Relaxed structures from a DFT study of atomic B adsorbed on Pt(111)

They can include metastable forms and reference structures, such as a clean host or a free molecule. Learned potentials proposed many of the starting structures, and made any amorphous part.

A slab (BPt76), relaxed in rev-vdW-DF2 with the first 38 atoms held:
77
Lattice="12.1874 0 0 -6.0937 10.5546 0 0 0 20" pbc="T T F"
Pt 0 0 6
Pt 4.811 0.555 6
Pt 9.622 1.111 6
Pt 2.245 1.667 6
Pt 7.056 2.222 6
Pt -0.321 2.777 6
Pt 4.49 3.333 6
Pt 9.301 3.889 6
Pt 1.924 4.444 6
Pt 6.735 5 6
Pt -0.641 5.555 6
Pt 4.169 6.111 6
Pt -3.207 6.666 6
Pt 1.604 7.222 6
Pt 6.414 7.777 6
Pt -0.962 8.333 6
Pt 3.849 8.888 6
Pt -3.528 9.444 6
Pt 1.283 9.999 6
Pt 3.207 0.37 8.283
Pt 8.018 0.926 8.283
Pt 0.641 1.481 8.283
Pt 5.452 2.037 8.283
Pt 10.263 2.592 8.283
Pt 2.886 3.148 8.283
Pt 7.697 3.703 8.283
Pt 0.321 4.259 8.283
Pt 5.132 4.814 8.283
Pt -2.245 5.37 8.283
Pt 2.566 5.925 8.283
Pt 7.377 6.481 8.283
Pt 0 7.036 8.283
Pt 4.811 7.592 8.283
Pt -2.566 8.147 8.283
Pt 2.245 8.703 8.283
Pt -5.132 9.258 8.283
Pt -0.321 9.814 8.283
Pt 4.49 10.369 8.283
Pt 1.61 0.183 10.536
Pt 11.227 1.294 10.536
Pt 3.851 1.851 10.536
Pt 8.658 2.402 10.546
Pt 1.288 2.963 10.537
Pt 6.095 3.517 10.537
Pt -1.279 4.072 10.537
Pt 3.528 4.633 10.545
Pt 8.343 5.185 10.538
Pt 5.774 6.297 10.536
Pt -4.162 7.962 10.545
Pt 5.457 9.073 10.536
Pt 6.419 0.734 10.556
Pt 0.967 5.747 10.556
Pt -1.596 6.857 10.556
Pt 3.203 7.408 10.556
Pt 0.645 8.518 10.591
Pt -1.915 9.623 10.557
Pt 2.882 10.181 10.555
Pt 0.007 0.019 12.838
Pt 4.788 0.603 12.828
Pt 9.666 1.146 12.844
Pt 2.246 1.663 12.841
Pt 7.052 2.278 12.848
Pt -0.298 2.777 12.836
Pt 4.497 3.347 12.839
Pt 9.304 3.897 12.834
Pt 1.939 4.403 12.847
Pt 6.741 5.013 12.835
Pt -0.65 5.518 12.825
Pt 4.219 6.102 12.848
Pt -3.233 6.651 12.847
Pt 6.425 7.781 12.838
Pt 3.903 8.901 12.826
Pt -3.562 9.47 12.849
Pt 1.689 7.123 12.912
Pt -1.079 8.324 12.913
Pt 1.342 10.132 12.912
B 0.655 8.529 13.843

A slab (BPt76), relaxed in rev-vdW-DF2 with the first 38 atoms held:
77
Lattice="12.1874 0 0 -6.0937 10.5546 0 0 0 20" pbc="T T F"
Pt 0 0 6
Pt 4.811 0.555 6
Pt 9.622 1.111 6
Pt 2.245 1.667 6
Pt 7.056 2.222 6
Pt -0.321 2.777 6
Pt 4.49 3.333 6
Pt 9.301 3.889 6
Pt 1.924 4.444 6
Pt 6.735 5 6
Pt -0.641 5.555 6
Pt 4.169 6.111 6
Pt -3.207 6.666 6
Pt 1.604 7.222 6
Pt 6.414 7.777 6
Pt -0.962 8.333 6
Pt 3.849 8.888 6
Pt -3.528 9.444 6
Pt 1.283 9.999 6
Pt 3.207 0.37 8.283
Pt 8.018 0.926 8.283
Pt 0.641 1.481 8.283
Pt 5.452 2.037 8.283
Pt 10.263 2.592 8.283
Pt 2.886 3.148 8.283
Pt 7.697 3.703 8.283
Pt 0.321 4.259 8.283
Pt 5.132 4.814 8.283
Pt -2.245 5.37 8.283
Pt 2.566 5.925 8.283
Pt 7.377 6.481 8.283
Pt 0 7.036 8.283
Pt 4.811 7.592 8.283
Pt -2.566 8.147 8.283
Pt 2.245 8.703 8.283
Pt -5.132 9.258 8.283
Pt -0.321 9.814 8.283
Pt 4.49 10.369 8.283
Pt 1.607 0.179 10.536
Pt 6.418 0.74 10.537
Pt 11.227 1.298 10.539
Pt 3.849 1.849 10.533
Pt 1.28 2.965 10.538
Pt 6.103 3.518 10.539
Pt 3.529 4.628 10.535
Pt 5.782 6.291 10.539
Pt 3.205 7.401 10.532
Pt 0.638 8.511 10.539
Pt 5.459 9.069 10.532
Pt -1.924 9.617 10.54
Pt 2.888 10.185 10.534
Pt 8.67 2.419 10.556
Pt -1.289 4.083 10.59
Pt 8.358 5.183 10.589
Pt 0.949 5.735 10.554
Pt -1.608 6.833 10.59
Pt -4.158 7.946 10.555
Pt 0.005 -0.001 12.837
Pt 4.803 0.567 12.831
Pt 9.632 1.071 12.836
Pt 2.257 1.68 12.835
Pt 7.032 2.199 12.837
Pt -0.284 2.741 12.831
Pt 4.498 3.326 12.83
Pt 1.974 4.433 12.839
Pt 6.699 4.999 12.831
Pt 4.177 6.119 12.832
Pt 1.646 7.245 12.838
Pt 6.38 7.802 12.841
Pt -0.94 8.378 12.83
Pt 3.857 8.887 12.828
Pt -3.533 9.493 12.841
Pt 1.292 10 12.831
Pt 9.248 3.748 12.957
Pt -0.482 5.575 12.952
Pt -3.296 6.798 12.954
B -2.24 5.378 13.825

A slab (BPt76), relaxed in rev-vdW-DF2 with the first 38 atoms held:
77
Lattice="12.1874 0 0 -6.0937 10.5546 0 0 0 20" pbc="T T F"
Pt 0 0 6
Pt 4.811 0.555 6
Pt 9.622 1.111 6
Pt 2.245 1.667 6
Pt 7.056 2.222 6
Pt -0.321 2.777 6
Pt 4.49 3.333 6
Pt 9.301 3.889 6
Pt 1.924 4.444 6
Pt 6.735 5 6
Pt -0.641 5.555 6
Pt 4.169 6.111 6
Pt -3.207 6.666 6
Pt 1.604 7.222 6
Pt 6.414 7.777 6
Pt -0.962 8.333 6
Pt 3.849 8.888 6
Pt -3.528 9.444 6
Pt 1.283 9.999 6
Pt 3.207 0.37 8.283
Pt 8.018 0.926 8.283
Pt 0.641 1.481 8.283
Pt 5.452 2.037 8.283
Pt 10.263 2.592 8.283
Pt 2.886 3.148 8.283
Pt 7.697 3.703 8.283
Pt 0.321 4.259 8.283
Pt 5.132 4.814 8.283
Pt -2.245 5.37 8.283
Pt 2.566 5.925 8.283
Pt 7.377 6.481 8.283
Pt 0 7.036 8.283
Pt 4.811 7.592 8.283
Pt -2.566 8.147 8.283
Pt 2.245 8.703 8.283
Pt -5.132 9.258 8.283
Pt -0.321 9.814 8.283
Pt 4.49 10.369 8.283
Pt 6.413 0.738 10.537
Pt 11.225 1.294 10.536
Pt 3.846 1.846 10.546
Pt 8.662 2.407 10.537
Pt 1.282 2.96 10.538
Pt 6.095 3.516 10.538
Pt -1.285 4.076 10.546
Pt 3.53 4.628 10.539
Pt 0.961 5.74 10.537
Pt 3.212 7.406 10.546
Pt 0.643 8.516 10.537
Pt 2.89 10.181 10.536
Pt 1.606 0.177 10.557
Pt 8.341 5.191 10.557
Pt 5.778 6.301 10.557
Pt -1.61 6.851 10.557
Pt -4.168 7.961 10.593
Pt 5.459 9.066 10.558
Pt -1.931 9.624 10.556
Pt 12.161 0.044 12.829
Pt 4.852 0.588 12.845
Pt 9.618 1.104 12.842
Pt 2.239 1.719 12.848
Pt 7.075 2.22 12.836
Pt -0.317 2.787 12.839
Pt 4.489 3.34 12.835
Pt 9.312 3.845 12.848
Pt 1.925 4.453 12.836
Pt 6.722 4.961 12.826
Pt -0.596 5.543 12.849
Pt 4.138 6.092 12.848
Pt 1.609 7.223 12.839
Pt -0.913 8.343 12.828
Pt 3.809 8.911 12.849
Pt 1.285 10.015 12.839
Pt -3.126 6.565 12.915
Pt 6.292 7.766 12.916
Pt -3.473 9.573 12.915
B -4.161 7.97 13.845
